Relaxed point defects in CsYTe2 (R-3m)

Each is one defect in a periodic cell, named by the atoms that it adds and removes. Nearby atoms may have rearranged, and its site needn't be the most stable one. Unless it was free, the lattice is the bulk crystal's, which may come from another functional.

One Te vacancy (Cs12Te23Y12, charge +2), relaxed in r2SCAN:
47
Lattice="-9.084 2.6223 -8.9117 -2.271 -9.1781 -8.9117 -11.355 1.3112 8.9117" pbc="T T T"
Cs -11.355 -6.552 -17.812
Te -13.54 -5.29 -14.928
Y -11.342 -3.619 -13.556
Te -6.867 -6.59 -11.676
Te -13.562 -2.646 -11.683
Te -9.144 -2.649 -11.677
Cs -4.56 -5.272 -8.913
Cs -18.184 -5.215 -8.924
Cs -11.319 -1.273 -8.897
Cs -6.849 -1.307 -8.915
Cs -13.685 -5.204 -8.843
Cs -9.034 -5.214 -8.836
Te -13.772 -0.08 -6.235
Te -9.064 -7.878 -6.145
Te -15.943 -3.938 -6.124
Te -11.359 -3.905 -6.144
Te -6.78 -3.911 -6.119
Te -20.514 -3.977 -6.039
Te -9.084 0.102 -6.018
Y -11.646 1.148 -4.643
Y -6.538 1.166 -4.641
Y -6.806 -6.55 -4.455
Y -11.332 -6.54 -4.466
Y -9.08 -2.613 -4.454
Y -15.84 -6.552 -4.432
Y -13.671 -2.671 -4.436
Y -18.191 -2.633 -4.427
Y -4.534 -2.616 -4.409
Y -15.964 1.304 -4.435
Te -9.074 -5.237 -2.776
Te -15.925 -1.323 -2.754
Te -11.353 -1.265 -2.789
Te -2.256 -1.301 -2.758
Te -6.804 -1.243 -2.767
Te -13.586 2.61 -2.788
Te -13.611 -5.248 -2.749
Te -18.169 2.642 -2.748
Cs -6.869 -3.967 -0.063
Cs -13.591 0.024 -0.108
Cs -11.34 -3.959 -0.014
Cs -4.494 0.017 0.014
Cs -9.078 -0.072 0.072
Te -13.616 -2.475 2.673
Te -15.765 1.249 2.678
Te -9.113 -2.654 2.787
Te -11.339 1.321 2.761
Y -11.327 -1.262 4.48

One Y vacancy (Cs12Te24Y11, charge -3), relaxed in r2SCAN:
47
Lattice="-9.084 2.6223 -8.9117 -2.271 -9.1781 -8.9117 -11.355 1.3112 8.9117" pbc="T T T"
Y -11.352 -3.94 -13.371
Te -11.358 -6.564 -11.653
Te -6.849 -6.554 -11.685
Te -9.095 -2.66 -11.683
Te -13.583 -2.628 -11.675
Cs -18.21 -5.235 -9.009
Cs -4.636 -5.227 -8.899
Cs -6.84 -1.407 -8.901
Cs -15.779 -1.248 -8.881
Cs -11.323 -1.221 -8.931
Cs -13.581 -5.265 -8.823
Cs -9.135 -5.277 -8.827
Te -8.942 -7.935 -6.202
Te -20.434 -3.936 -6.178
Te -15.923 -3.933 -6.184
Te -11.336 -3.785 -6.201
Te -4.504 -7.877 -6.146
Te -6.802 -3.933 -6.138
Te -13.613 0.004 -6.105
Te -9.07 0.03 -6.146
Y -15.819 -6.557 -4.479
Y -13.581 -2.7 -4.461
Y -18.171 -2.629 -4.459
Y -4.541 -2.624 -4.46
Y -11.35 1.309 -4.461
Y -6.814 1.308 -4.459
Y -15.938 1.382 -4.459
Y -6.889 -6.567 -4.442
Y -9.126 -2.691 -4.439
Te -15.908 -1.323 -2.816
Te -6.794 -1.277 -2.757
Te -2.276 -1.321 -2.782
Te -13.762 -5.188 -2.725
Te -8.922 -5.159 -2.684
Te -11.345 -1.286 -2.733
Te -18.184 2.465 -2.718
Te -13.595 2.611 -2.734
Cs -13.57 -7.842 -0.092
Cs -11.363 -3.981 -0.097
Cs -13.743 -0.072 -0.04
Cs -4.449 -0.023 -0.016
Cs -9.073 0.039 0.09
Te -9.087 -2.655 2.724
Te -11.513 1.217 2.677
Te -13.644 -2.666 2.753
Te -15.939 1.313 2.751
Y -11.308 -1.252 4.431

One Y vacancy (Cs12Te24Y11, charge -2, atomic moments summing to 0.6 μB), relaxed in r2SCAN:
47
Lattice="-9.084 2.6223 -8.9117 -2.271 -9.1781 -8.9117 -11.355 1.3112 8.9117" pbc="T T T"
Y -11.35 -3.939 -13.371
Te -11.345 -6.552 -11.653
Te -6.831 -6.557 -11.688
Te -9.086 -2.651 -11.684
Te -13.576 -2.624 -11.667
Cs -18.209 -5.238 -8.998
Cs -4.618 -5.235 -8.891
Cs -6.841 -1.393 -8.898
Cs -15.775 -1.25 -8.872
Cs -11.323 -1.237 -8.934
Cs -13.581 -5.262 -8.834
Cs -9.122 -5.269 -8.836
Te -8.955 -7.925 -6.153
Te -20.446 -3.945 -6.177
Te -15.924 -3.933 -6.186
Te -11.332 -3.797 -6.167
Te -4.519 -7.875 -6.145
Te -6.804 -3.935 -6.131
Te -13.602 0.023 -6.118
Te -9.08 0.022 -6.146
Y -15.851 -6.572 -4.506
Y -13.591 -2.668 -4.475
Y -18.173 -2.631 -4.474
Y -4.54 -2.626 -4.461
Y -6.815 1.307 -4.46
Y -6.856 -6.55 -4.415
Y -9.104 -2.664 -4.427
Y -15.929 1.35 -4.445
Y -11.348 1.312 -4.445
Te -13.752 -5.194 -2.769
Te -15.919 -1.342 -2.803
Te -6.79 -1.278 -2.753
Te -2.276 -1.319 -2.789
Te -18.187 2.479 -2.751
Te -8.927 -5.158 -2.699
Te -11.351 -1.285 -2.734
Te -13.596 2.612 -2.734
Cs -13.584 -7.85 -0.084
Cs -11.362 -3.975 -0.085
Cs -13.745 -0.07 -0.048
Cs -4.464 -0.017 -0.027
Cs -9.074 0.034 0.077
Te -13.644 -2.665 2.746
Te -9.085 -2.657 2.729
Te -11.509 1.213 2.687
Te -15.946 1.306 2.746
Y -11.331 -1.277 4.42

One interstitial Te atom (Cs12Te25Y12, charge -2), relaxed in r2SCAN:
49
Lattice="-9.084 2.6223 -8.9117 -2.271 -9.1781 -8.9117 -11.355 1.3112 8.9117" pbc="T T T"
Y -11.377 -3.938 -13.382
Te -6.825 -6.865 -11.759
Te -9.354 -2.478 -11.756
Te -11.422 -6.595 -11.711
Te -13.637 -2.624 -11.631
Te -6.695 -3.877 -9.827
Cs -9.476 -5.468 -8.887
Cs -22.689 -5.233 -8.891
Cs -18.166 -5.233 -8.855
Cs -13.666 -5.214 -8.887
Cs -15.916 -1.323 -8.864
Cs -11.314 -1.317 -8.907
Te -13.575 0.031 -6.241
Te -9.052 -7.859 -6.147
Te -4.59 -7.93 -6.08
Te -20.411 -3.915 -6.069
Te -15.958 -3.901 -6.063
Te -11.331 -3.906 -6.147
Te -9.166 -0.012 -6.081
Te -6.818 -3.936 -6.046
Y -15.895 -6.576 -4.492
Y -11.342 -6.547 -4.508
Y -13.607 -2.602 -4.515
Y -15.871 1.319 -4.514
Y -6.83 1.292 -4.473
Y -6.819 -6.52 -4.425
Y -9.055 -2.644 -4.424
Y -4.571 -2.638 -4.442
Y -11.414 1.277 -4.407
Y -18.146 -2.611 -3.925
Te -15.582 -1.129 -2.886
Te -13.561 -5.269 -2.844
Te -2.253 -1.3 -2.755
Te -18.158 2.69 -2.844
Te -9.116 -5.264 -2.723
Te -11.341 -1.345 -2.727
Te -6.819 -1.319 -2.718
Te -13.647 2.653 -2.73
Cs -9.078 -0.051 0.028
Cs -13.699 -0.041 0.017
Cs -4.527 0.044 0.004
Cs -15.433 -4.302 0.095
Cs -11.343 -3.936 0.055
Cs -18.263 0.576 0.085
Te -11.344 1.316 2.686
Te -9.085 -2.688 2.849
Te -13.653 -2.586 2.76
Te -15.881 1.269 2.756
Y -11.371 -1.3 4.421

One interstitial Te atom (Cs12Te25Y12, charge -1, atomic moments summing to 0.6 μB), loosely relaxed in r2SCAN:
49
Lattice="-9.084 2.6223 -8.9117 -2.271 -9.1781 -8.9117 -11.355 1.3112 8.9117" pbc="T T T"
Te -13.696 -5.377 -14.907
Y -11.393 -3.968 -13.324
Te -6.863 -6.794 -11.707
Te -9.297 -2.54 -11.695
Te -11.402 -6.584 -11.611
Te -13.672 -2.629 -11.629
Cs -9.043 -5.217 -8.985
Cs -13.675 -5.268 -8.887
Cs -15.943 -1.337 -8.86
Cs -11.391 -1.316 -8.902
Cs -9.099 2.606 -8.864
Cs -18.184 -5.225 -8.849
Cs -4.085 -5.812 -8.688
Cs -7.091 -0.676 -8.713
Te -9.085 -7.773 -6.221
Te -11.279 -3.972 -6.222
Te -13.587 0.027 -6.215
Te -20.446 -3.931 -6.064
Te -15.946 -3.939 -6.095
Te -6.804 -3.931 -6.111
Te -9.235 0 -6.006
Y -13.518 -2.697 -4.589
Y -15.909 1.453 -4.591
Y -15.925 -6.585 -4.463
Y -11.378 -6.562 -4.507
Y -6.837 -6.522 -4.422
Y -9.065 -2.66 -4.425
Y -4.584 -2.645 -4.426
Y -6.87 1.293 -4.424
Y -11.449 1.254 -4.31
Y -18.113 -2.596 -4.116
Te -15.491 -1.065 -3.09
Te -13.593 -5.261 -2.824
Te -18.166 2.669 -2.824
Te -9.138 -5.276 -2.74
Te -11.358 -1.406 -2.714
Te -6.843 -1.346 -2.721
Te -2.277 -1.311 -2.736
Te -13.707 2.668 -2.713
Te -17.437 -2.235 -1.177
Cs -13.837 -0.127 0.013
Cs -9.128 -0.031 0.026
Cs -4.564 -0.018 0.009
Cs -11.344 -3.954 0.061
Te -11.403 1.287 2.722
Te -9.113 -2.658 2.825
Te -13.659 -2.633 2.807
Te -15.931 1.288 2.799
Y -11.393 -1.314 4.452

One interstitial Y atom (Cs12Te24Y13, charge +3), relaxed in r2SCAN:
49
Lattice="-9.084 2.6223 -8.9117 -2.271 -9.1781 -8.9117 -11.355 1.3112 8.9117" pbc="T T T"
Y -11.385 -4.09 -13.305
Te -11.431 -6.6 -11.599
Te -6.893 -6.532 -11.621
Te -13.632 -2.7 -11.636
Te -9.102 -2.709 -11.619
Cs -9.157 -5.29 -8.87
Cs -18.126 -5.17 -8.908
Cs -13.662 -5.221 -8.889
Cs -4.575 -5.237 -8.917
Cs -15.857 -1.285 -8.904
Cs -11.35 -1.305 -8.901
Cs -6.824 -1.343 -8.918
Cs -9.095 2.616 -8.906
Te -4.533 -7.866 -6.158
Te -6.866 -3.964 -6.183
Te -13.616 0.005 -6.172
Te -9.079 0.008 -6.158
Te -9.098 -7.874 -6.142
Te -20.473 -3.952 -6.119
Te -15.897 -3.871 -6.148
Te -11.367 -3.939 -6.14
Y -6.825 -6.599 -4.488
Y -18.197 -2.641 -4.452
Y -13.591 -2.563 -4.465
Y -9.127 -2.609 -4.486
Y -15.829 1.311 -4.467
Y -11.37 1.302 -4.498
Y -11.194 -6.463 -4.373
Y -6.962 1.363 -4.394
Y -4.899 -2.828 -4.286
Y -15.875 -6.142 -4.244
Te -2.273 -1.315 -2.984
Te -15.931 -1.33 -2.803
Te -11.321 -1.313 -2.786
Te -13.611 2.653 -2.791
Te -13.536 -5.185 -2.699
Te -9.002 -5.196 -2.747
Te -6.88 -1.276 -2.723
Te -18.072 2.668 -2.702
Cs -13.635 -0.002 -0.445
Cs -11.269 -3.935 0.003
Cs -9.088 -0.043 0.03
Cs -4.533 0 0.01
Te -13.616 -2.798 2.774
Te -9.033 -2.654 2.765
Te -16.044 1.4 2.771
Te -11.197 1.409 2.802
Y -13.616 0.003 3.027
Y -10.988 -1.507 4.671

One interstitial Y atom (Cs12Te24Y13, charge +2, atomic moments summing to 0.7 μB), loosely relaxed in r2SCAN:
49
Lattice="-9.084 2.6223 -8.9117 -2.271 -9.1781 -8.9117 -11.355 1.3112 8.9117" pbc="T T T"
Y -11.372 -4.061 -13.305
Te -11.428 -6.599 -11.605
Te -6.895 -6.525 -11.621
Te -13.639 -2.693 -11.632
Te -9.099 -2.713 -11.62
Cs -9.157 -5.289 -8.882
Cs -18.129 -5.184 -8.889
Cs -13.655 -5.216 -8.879
Cs -4.585 -5.243 -8.921
Cs -15.865 -1.29 -8.893
Cs -11.344 -1.292 -8.92
Cs -6.836 -1.35 -8.922
Te -4.531 -7.87 -6.152
Te -6.861 -3.959 -6.173
Te -13.617 0.005 -6.165
Te -9.08 0.011 -6.154
Te -9.076 -7.867 -6.136
Te -20.474 -3.952 -6.125
Te -15.901 -3.886 -6.137
Te -11.352 -3.928 -6.134
Y -6.822 -6.591 -4.481
Y -13.599 -2.583 -4.467
Y -9.12 -2.61 -4.48
Y -15.851 1.315 -4.469
Y -11.363 1.305 -4.496
Y -11.216 -6.477 -4.364
Y -18.195 -2.638 -4.442
Y -6.93 1.36 -4.395
Y -15.883 -6.242 -4.271
Y -4.855 -2.805 -4.295
Te -2.29 -1.321 -2.93
Te -15.923 -1.325 -2.802
Te -11.323 -1.313 -2.785
Te -13.611 2.651 -2.789
Te -13.542 -5.182 -2.701
Te -9.001 -5.195 -2.739
Te -6.877 -1.286 -2.722
Te -18.07 2.662 -2.702
Cs -13.64 -0.005 -0.432
Cs -11.284 -3.929 0.023
Cs -9.076 -0.04 0.037
Cs -4.52 -0.001 -0.008
Cs -0.016 -0.01 -0.009
Te -13.668 -2.809 2.75
Te -9.047 -2.65 2.775
Te -16.072 1.365 2.753
Te -11.121 1.453 2.765
Y -13.561 0.03 3.016
Y -11.08 -1.458 4.642

Te in place of one Cs atom (Cs11Te25Y12, charge +1), relaxed in r2SCAN:
48
Lattice="-9.084 2.6223 -8.9117 -2.271 -9.1781 -8.9117 -11.355 1.3112 8.9117" pbc="T T T"
Te -13.578 -5.485 -14.994
Y -11.351 -3.884 -13.296
Te -6.909 -6.491 -11.844
Te -11.362 -6.602 -11.688
Te -13.63 -2.631 -11.694
Te -9.053 -2.613 -11.729
Cs -18.236 -5.339 -9.006
Cs -9.091 -5.217 -8.969
Cs -11.273 -1.18 -8.955
Cs -13.631 -5.235 -8.945
Cs -15.871 -1.374 -8.893
Te -2.306 -8.144 -7.829
Te -9.015 -7.822 -6.219
Te -15.962 -3.94 -6.183
Te -11.362 -3.944 -6.198
Te -6.807 -3.926 -6.19
Te -13.602 -0.045 -6.159
Te -20.517 -4.171 -6.111
Te -9.098 -0.089 -6.097
Y -15.916 -6.581 -4.51
Y -11.402 -6.579 -4.518
Y -13.629 -2.697 -4.497
Y -9.102 -2.689 -4.476
Y -4.49 -2.632 -4.482
Y -15.868 1.367 -4.539
Y -6.934 -6.406 -4.422
Y -18.007 -2.456 -4.401
Y -11.324 1.053 -4.355
Y -6.87 1.063 -4.37
Te -18.157 2.627 -2.86
Te -13.541 2.68 -2.907
Te -13.655 -5.308 -2.816
Te -9.135 -5.268 -2.755
Te -2.242 -1.294 -2.823
Te -15.836 -1.244 -2.755
Te -11.372 -1.468 -2.701
Te -6.797 -1.454 -2.717
Cs -15.927 -3.96 -0.086
Cs -4.431 0 -0.104
Cs -11.381 -4.023 0.005
Cs -13.62 0.019 -0.012
Cs -9.059 -0.015 -0.016
Cs -18.272 0.155 -0.044
Te -13.624 -2.68 2.745
Te -9.076 -2.623 2.712
Te -15.933 1.266 2.739
Te -11.368 1.309 2.684
Y -11.35 -1.276 4.412

Te in place of one Cs atom (Cs11Te25Y12, charge -1), loosely relaxed in r2SCAN:
48
Lattice="-9.084 2.6223 -8.9117 -2.271 -9.1781 -8.9117 -11.355 1.3112 8.9117" pbc="T T T"
Y -11.489 -3.937 -13.275
Te -6.852 -6.553 -11.743
Te -9.091 -2.659 -11.727
Te -11.386 -6.591 -11.595
Te -13.678 -2.587 -11.611
Cs -18.302 -5.245 -8.943
Cs -13.685 -5.242 -8.918
Cs -9.027 -5.235 -8.934
Cs -15.934 -1.354 -8.891
Cs -11.244 -1.139 -8.924
Te -21.809 -4.43 -8.537
Te -9.057 -7.897 -6.214
Te -15.95 -3.949 -6.19
Te -11.359 -3.921 -6.215
Te -6.799 -3.942 -6.184
Te -13.634 -0.024 -6.16
Te -4.602 -7.894 -6.014
Te -20.62 -4.041 -6.038
Te -9.133 -0.011 -6.048
Y -15.917 -6.583 -4.514
Y -11.363 -6.586 -4.535
Y -13.642 -2.666 -4.494
Y -9.096 -2.656 -4.476
Y -18.11 -2.591 -4.453
Y -4.542 -2.637 -4.475
Y -15.913 1.302 -4.482
Y -6.857 -6.562 -4.442
Y -6.878 1.175 -4.376
Y -11.4 1.306 -4.412
Te -13.627 -5.305 -2.911
Te -18.19 2.607 -2.901
Te -9.131 -5.263 -2.791
Te -15.916 -1.348 -2.755
Te -11.404 -1.336 -2.799
Te -2.256 -1.307 -2.844
Te -6.808 -1.385 -2.712
Te -13.703 2.597 -2.729
Cs -15.703 -4.254 0.004
Cs -11.314 -3.831 -0.033
Cs -13.718 -0.053 0.004
Cs -9.085 -0.052 -0.005
Cs -4.315 0.01 -0.009
Cs -18.318 0.241 -0.021
Te -9.088 -2.668 2.739
Te -11.392 1.275 2.675
Te -13.656 -2.683 2.777
Te -15.964 1.29 2.762
Y -11.371 -1.321 4.411

Te in place of one Cs atom (Cs11Te25Y12, charge -3), relaxed in r2SCAN:
48
Lattice="-9.084 2.6223 -8.9117 -2.271 -9.1781 -8.9117 -11.355 1.3112 8.9117" pbc="T T T"
Te -13.616 -5.296 -14.749
Y -11.366 -3.942 -13.207
Te -6.723 -6.595 -11.645
Te -13.607 -2.525 -11.58
Te -9.067 -2.533 -11.645
Te -11.368 -6.569 -11.463
Cs -4.257 -5.767 -8.911
Cs -18.787 -5.25 -8.918
Cs -8.955 -5.176 -8.921
Cs -13.702 -5.139 -8.912
Cs -15.903 -1.324 -8.914
Cs -11.067 -0.797 -8.904
Cs -7.099 -0.845 -8.91
Te -9.094 2.604 -8.912
Te -8.956 -7.884 -6.254
Te -11.297 -3.825 -6.25
Te -16.011 -3.914 -6.246
Te -6.795 -3.934 -6.158
Te -13.591 0.008 -6.149
Te -20.504 -3.975 -5.867
Te -9.112 0.021 -5.837
Y -11.324 -6.547 -4.657
Y -15.905 -6.563 -4.619
Y -13.665 -2.64 -4.516
Y -4.526 -2.615 -4.496
Y -15.92 1.274 -4.515
Y -6.802 -6.545 -4.395
Y -18.202 -2.649 -4.415
Y -9.059 -2.631 -4.394
Y -11.402 1.275 -4.254
Y -6.821 1.299 -4.295
Te -13.611 -5.291 -3.073
Te -2.224 -1.286 -3.045
Te -9.132 -5.282 -2.761
Te -15.928 -1.336 -2.752
Te -11.426 -1.442 -2.657
Te -6.716 -1.351 -2.663
Te -13.771 2.616 -2.656
Cs -11.648 -4.452 -0.007
Cs -13.772 -0.089 0.012
Cs -9.024 -0.123 0.001
Cs -3.964 -0.023 0.007
Te -11.36 1.3 2.547
Te -13.665 -2.731 2.731
Te -9.118 -2.737 2.67
Te -16.005 1.329 2.732
Y -11.366 -1.325 4.293
Te -9.113 0.019 5.833

Te in place of one Cs atom (Cs11Te25Y12, charge -2, atomic moments summing to 0.6 μB), relaxed in r2SCAN:
48
Lattice="-9.084 2.6223 -8.9117 -2.271 -9.1781 -8.9117 -11.355 1.3112 8.9117" pbc="T T T"
Te -13.614 -5.278 -14.806
Y -11.36 -3.93 -13.238
Te -6.741 -6.577 -11.653
Te -9.067 -2.546 -11.651
Te -13.611 -2.539 -11.605
Te -11.366 -6.558 -11.511
Te -22.642 -5.241 -8.921
Cs -18.633 -5.242 -8.916
Cs -13.685 -5.152 -8.914
Cs -8.988 -5.187 -8.924
Cs -11.1 -0.877 -8.906
Te -8.977 -7.878 -6.239
Te -15.985 -3.909 -6.225
Te -6.797 -3.925 -6.166
Te -11.309 -3.827 -6.236
Te -13.595 0.019 -6.15
Te -20.484 -3.963 -5.919
Te -9.105 0.023 -5.894
Y -15.904 -6.552 -4.585
Y -11.325 -6.536 -4.631
Y -13.656 -2.622 -4.507
Y -4.532 -2.617 -4.494
Y -15.914 1.289 -4.509
Y -6.805 -6.536 -4.41
Y -18.185 -2.631 -4.419
Y -9.062 -2.624 -4.405
Y -11.393 1.286 -4.287
Y -6.816 1.303 -4.323
Te -13.612 -5.273 -3.021
Te -2.233 -1.289 -2.987
Te -9.123 -5.267 -2.773
Te -11.412 -1.418 -2.678
Te -15.918 -1.32 -2.747
Te -6.731 -1.339 -2.686
Te -13.74 2.627 -2.683
Cs -11.587 -4.356 -0.007
Cs -15.668 -4.323 -0.004
Cs -6.815 -3.934 0.001
Cs -13.733 -0.061 0.007
Cs -9.036 -0.095 -0.002
Cs -4.043 -0.002 0.003
Cs -18.384 0.379 -0.004
Te -11.357 1.312 2.601
Te -13.653 -2.7 2.737
Te -9.11 -2.711 2.686
Te -15.976 1.329 2.745
Y -11.357 -1.319 4.324
Te -9.103 0.03 5.888

Te in place of one Y atom (Cs12Te25Y11, charge -1), relaxed in r2SCAN:
48
Lattice="-9.084 2.6223 -8.9117 -2.271 -9.1781 -8.9117 -11.355 1.3112 8.9117" pbc="T T T"
Y -11.327 -3.937 -13.37
Te -11.364 -6.553 -11.662
Te -6.946 -6.527 -11.651
Te -13.621 -2.634 -11.694
Te -9.074 -2.602 -11.663
Cs -18.155 -5.264 -8.948
Cs -13.639 -5.225 -8.889
Cs -11.332 -1.375 -8.922
Cs -9.159 -5.289 -8.801
Cs -4.813 -5.129 -8.783
Te -8.582 -8.118 -6.44
Te -4.402 -7.901 -6.172
Te -20.423 -3.944 -6.167
Te -9.09 -0.026 -6.162
Te -15.935 -3.911 -6.135
Te -6.858 -3.885 -6.101
Te -13.552 -0.129 -6.144
Te -11.425 -3.95 -6.035
Y -6.756 -6.647 -4.568
Y -15.801 1.339 -4.601
Te -11.364 -6.545 -4.486
Y -18.191 -2.6 -4.453
Y -4.539 -2.622 -4.461
Y -11.331 1.283 -4.462
Y -6.834 1.31 -4.458
Y -9.111 -2.634 -4.41
Y -15.953 -6.467 -4.347
Y -13.723 -2.65 -4.309
Te -9.068 -5.341 -2.861
Te -18.098 2.648 -2.893
Te -2.219 -1.362 -2.82
Te -15.97 -1.192 -2.769
Te -13.584 2.598 -2.777
Te -11.34 -1.294 -2.708
Te -6.812 -1.317 -2.746
Te -14.111 -5.006 -2.478
Cs -13.545 -7.833 -0.111
Cs -11.404 -4.01 -0.087
Cs -4.261 -0.125 -0.131
Cs -6.829 -3.936 -0.025
Cs -13.612 -0.005 0.017
Cs -18.188 0.07 0
Cs -9.024 0.076 0.086
Te -13.621 -2.62 2.745
Te -9.09 -2.644 2.704
Te -15.898 1.323 2.772
Te -11.379 1.406 2.844
Y -11.315 -1.302 4.408

Te in place of one Y atom (Cs12Te25Y11, charge -3), relaxed in r2SCAN:
48
Lattice="-9.084 2.6223 -8.9117 -2.271 -9.1781 -8.9117 -11.355 1.3112 8.9117" pbc="T T T"
Y -11.294 -3.884 -13.348
Te -9.072 -2.551 -11.702
Te -11.359 -6.527 -11.637
Te -6.956 -6.477 -11.585
Te -13.503 -2.587 -11.611
Cs -18.119 -5.229 -8.927
Cs -11.263 -1.171 -8.918
Cs -4.623 -5.215 -8.831
Cs -6.87 -1.507 -8.822
Cs -15.73 -1.262 -8.847
Cs -13.501 -5.279 -8.75
Cs -9.231 -5.322 -8.719
Te -8.679 -7.981 -6.157
Te -20.434 -3.931 -6.165
Te -11.304 -3.649 -6.173
Te -4.474 -7.841 -6.103
Te -15.937 -3.895 -6.134
Te -6.766 -3.941 -6.058
Te -13.601 0.021 -6.077
Te -9.065 0.045 -6.104
Te -11.737 -7.617 -5.93
Y -13.595 -2.683 -4.454
Y -18.233 -2.577 -4.458
Y -9.09 -2.671 -4.404
Y -4.451 -2.598 -4.445
Y -11.339 1.339 -4.434
Y -6.838 1.323 -4.425
Y -15.916 1.356 -4.4
Y -6.774 -6.51 -4.302
Y -16.002 -6.4 -4.3
Te -15.956 -1.36 -2.84
Te -6.721 -1.285 -2.76
Te -2.185 -1.26 -2.782
Te -13.782 -5.169 -2.69
Te -11.36 -1.293 -2.742
Te -13.551 2.619 -2.675
Te -8.906 -5.149 -2.645
Te -18.057 2.368 -2.507
Cs -13.907 -0.2 -0.219
Cs -13.531 -7.836 -0.054
Cs -11.354 -3.98 -0.068
Cs -9.042 -0.136 -0.108
Cs -4.371 -0.042 -0.024
Te -12.242 1.244 2.49
Te -9.046 -2.655 2.717
Te -13.566 -2.612 2.774
Te -15.997 1.331 2.793
Y -11.095 -0.962 4.318

Te in place of one Y atom (Cs12Te25Y11, charge -2, atomic moments summing to 0.6 μB), relaxed in r2SCAN:
48
Lattice="-9.084 2.6223 -8.9117 -2.271 -9.1781 -8.9117 -11.355 1.3112 8.9117" pbc="T T T"
Y -11.312 -3.893 -13.362
Te -9.069 -2.558 -11.703
Te -11.363 -6.52 -11.635
Te -6.931 -6.487 -11.606
Te -13.514 -2.572 -11.629
Cs -18.138 -5.208 -8.932
Cs -4.61 -5.217 -8.853
Cs -15.756 -1.254 -8.881
Cs -11.275 -1.176 -8.915
Cs -13.573 -5.192 -8.828
Cs -9.152 -5.218 -8.797
Cs -6.851 -1.457 -8.808
Te -8.708 -7.973 -6.199
Te -20.442 -3.929 -6.164
Te -11.316 -3.734 -6.194
Te -4.5 -7.845 -6.108
Te -15.929 -3.896 -6.142
Te -6.767 -3.928 -6.073
Te -13.588 0.004 -6.1
Te -9.07 0.042 -6.112
Te -11.66 -7.698 -5.431
Y -13.573 -2.694 -4.455
Y -18.214 -2.6 -4.47
Y -15.889 1.301 -4.454
Y -9.102 -2.678 -4.415
Y -4.483 -2.578 -4.44
Y -11.338 1.332 -4.433
Y -6.842 1.323 -4.432
Y -6.767 -6.49 -4.315
Y -15.987 -6.405 -4.321
Te -15.945 -1.348 -2.828
Te -2.192 -1.27 -2.797
Te -13.779 -5.177 -2.7
Te -8.921 -5.171 -2.681
Te -11.34 -1.287 -2.732
Te -6.768 -1.266 -2.743
Te -13.586 2.62 -2.715
Te -18.087 2.364 -2.564
Cs -13.858 -0.161 -0.186
Cs -11.359 -3.989 -0.092
Cs -4.381 -0.05 -0.056
Cs -13.563 -7.827 -0.044
Cs -9.087 0.012 0.018
Te -12.048 1.255 2.513
Te -9.054 -2.676 2.693
Te -13.596 -2.617 2.757
Te -15.952 1.343 2.785
Y -11.191 -1.152 4.338

Cs in place of one Te atom (Cs13Te23Y12, charge +3), relaxed in r2SCAN:
48
Lattice="-9.084 2.6223 -8.9117 -2.271 -9.1781 -8.9117 -11.355 1.3112 8.9117" pbc="T T T"
Te -13.51 -5.304 -14.935
Y -11.339 -3.474 -13.706
Te -6.935 -6.63 -11.674
Te -13.518 -2.681 -11.704
Te -9.21 -2.692 -11.675
Cs -11.358 -6.549 -11.622
Cs -4.568 -5.277 -8.924
Cs -18.172 -5.216 -8.942
Cs -11.322 -1.271 -8.893
Cs -6.857 -1.314 -8.924
Cs -8.924 -5.154 -8.701
Cs -13.798 -5.134 -8.712
Te -13.902 -0.157 -6.315
Te -9.053 -7.89 -6.135
Te -15.982 -3.945 -6.093
Te -11.361 -3.897 -6.14
Te -6.747 -3.891 -6.094
Te -20.542 -3.993 -6.033
Te -9.08 0.135 -6.018
Y -11.779 1.069 -4.807
Y -6.408 1.096 -4.79
Y -6.793 -6.551 -4.463
Y -11.324 -6.537 -4.466
Y -9.074 -2.604 -4.461
Y -15.823 -6.555 -4.413
Y -18.218 -2.652 -4.391
Y -13.694 -2.686 -4.429
Y -4.507 -2.6 -4.396
Y -15.986 1.286 -4.426
Te -9.066 -5.236 -2.798
Te -11.331 -1.211 -2.829
Te -6.81 -1.188 -2.79
Te -13.524 2.598 -2.828
Te -13.604 -5.245 -2.743
Te -15.935 -1.332 -2.741
Te -2.247 -1.296 -2.737
Te -18.161 2.642 -2.742
Cs -13.547 0.049 -0.196
Cs -6.905 -3.988 -0.118
Cs -13.618 -7.861 0
Cs -11.333 -3.95 -0.033
Cs -4.492 0.01 0.017
Cs -9.074 -0.203 0.198
Te -13.602 -2.348 2.603
Te -15.648 1.2 2.604
Te -9.135 -2.69 2.82
Te -11.326 1.328 2.775
Y -11.319 -1.247 4.498

Cs in place of one Y atom (Cs13Te24Y11, charge -2), relaxed in r2SCAN:
48
Lattice="-9.084 2.6223 -8.9117 -2.271 -9.1781 -8.9117 -11.355 1.3112 8.9117" pbc="T T T"
Y -11.343 -3.951 -13.372
Te -6.869 -6.538 -11.694
Te -9.095 -2.682 -11.695
Te -13.549 -2.619 -11.666
Te -11.354 -6.558 -11.644
Cs -18.19 -5.25 -8.984
Cs -11.291 -1.144 -8.985
Cs -9.128 -5.271 -8.836
Cs -13.6 -5.243 -8.845
Cs -4.715 -5.216 -8.844
Cs -6.873 -1.481 -8.844
Cs -15.698 -1.199 -8.828
Te -8.739 -8.033 -6.29
Te -11.324 -3.554 -6.29
Te -20.436 -3.935 -6.189
Te -15.917 -3.923 -6.194
Te -4.482 -7.887 -6.135
Te -6.822 -3.942 -6.087
Te -13.58 0.023 -6.101
Te -9.068 0.057 -6.134
Cs -11.353 -6.557 -4.459
Y -15.917 -6.544 -4.501
Y -18.187 -2.636 -4.489
Y -13.627 -2.619 -4.459
Y -4.54 -2.624 -4.459
Y -15.891 1.304 -4.46
Y -6.82 1.326 -4.458
Y -6.789 -6.571 -4.417
Y -9.082 -2.597 -4.416
Y -11.333 1.321 -4.431
Te -15.941 -1.338 -2.819
Te -2.258 -1.306 -2.831
Te -11.353 -1.286 -2.724
Te -6.767 -1.249 -2.749
Te -13.602 2.608 -2.725
Te -13.967 -5.082 -2.627
Te -8.761 -5.059 -2.592
Te -18.193 2.239 -2.629
Cs -13.578 -7.842 -0.081
Cs -11.368 -3.955 -0.074
Cs -13.819 -0.114 -0.087
Cs -4.363 -0.031 -0.074
Cs -9.068 0.02 0.068
Te -11.676 1.123 2.586
Te -13.666 -2.687 2.744
Te -9.083 -2.65 2.718
Te -15.97 1.305 2.748
Y -11.353 -1.339 4.411
